Relaxed structures from a DFT study of Ruddlesden-Popper Sr5Ti4O13; (001) film at -0.5% biaxial strain

They can include metastable forms, forms that only their symmetry keeps from distorting, and reference structures, such as a clean host or a free molecule. Many lattices were held, and may come from another functional. Learned potentials proposed many of the starting structures, and made any amorphous part.

A crystal, started in the Ruddlesden–Popper n = 4 structure (Sr5Ti4O13), loosely relaxed in PBEsol while clamped as a (001) film:
{"group": "Cmce", "cell": {"a": 35.94, "b": 5.468, "c": 5.468}, "sites": [["O", "4b", 0, 0, 0.5], ["O", "8d", 0.1088, 0, 0.5], ["O", "8d", 0.2184, 0, 0.5], ["O", "16g", 0.0545, 0.2297, 0.7703], ["O", "16g", 0.1632, 0.2459, 0.2459], ["Sr", "4a", 0, 0, 0], ["Sr", "8d", 0.1081, 0, 0], ["Sr", "8d", 0.2129, 0, 0], ["Ti", "8d", 0.0546, 0, 0.5], ["Ti", "8d", 0.1642, 0, 0.5]]}

A crystal, started in the Ruddlesden–Popper n = 4 structure (Sr5Ti4O13), relaxed in r2SCAN+rVV10 while clamped as a (001) film:
{"group": "Ccce", "origin": 2, "cell": {"a": 5.478, "b": 36.016, "c": 5.478}, "sites": [["O", "4b", 0, 0.25, 0.75], ["O", "8f", 0, 0.0318, 0.75], ["O", "8f", 0, 0.1413, 0.75], ["O", "16i", 0.2308, 0.1956, 0.4808], ["O", "16i", 0.247, 0.0869, 0.003], ["Sr", "4a", 0, 0.25, 0.25], ["Sr", "8f", 0, 0.037, 0.25], ["Sr", "8f", 0, 0.1419, 0.25], ["Ti", "8f", 0, 0.086, 0.75], ["Ti", "8f", 0, 0.1955, 0.75]]}

A crystal, started in the Ruddlesden–Popper n = 4 structure (Sr5Ti4O13), relaxed in LDA while clamped as a (001) film:
{"group": "Ccce", "origin": 2, "cell": {"a": 5.414, "b": 35.646, "c": 5.414}, "sites": [["O", "4b", 0, 0.25, 0.75], ["O", "8f", 0, 0.0314, 0.75], ["O", "8f", 0, 0.1411, 0.75], ["O", "16i", 0.2208, 0.1955, 0.4709], ["O", "16i", 0.2434, 0.0867, 0.0066], ["Sr", "4a", 0, 0.25, 0.25], ["Sr", "8f", 0, 0.037, 0.25], ["Sr", "8f", 0, 0.1415, 0.25], ["Ti", "8f", 0, 0.0858, 0.75], ["Ti", "8f", 0, 0.1954, 0.75]]}

A crystal, started in the Ruddlesden–Popper n = 4 structure (Sr5Ti4O13), loosely relaxed in PBEsol while clamped as a (001) film:
{"group": "Ccce", "origin": 2, "cell": {"a": 5.468, "b": 35.952, "c": 5.468}, "sites": [["O", "4b", 0, 0.25, 0.75], ["O", "8f", 0, 0.0316, 0.75], ["O", "8f", 0, 0.1412, 0.75], ["O", "16i", 0.2244, 0.1955, 0.4744], ["O", "16i", 0.2446, 0.0867, 0.0054], ["Sr", "4a", 0, 0.25, 0.25], ["Sr", "8f", 0, 0.0371, 0.25], ["Sr", "8f", 0, 0.1417, 0.25], ["Ti", "8f", 0, 0.0858, 0.75], ["Ti", "8f", 0, 0.1954, 0.75]]}
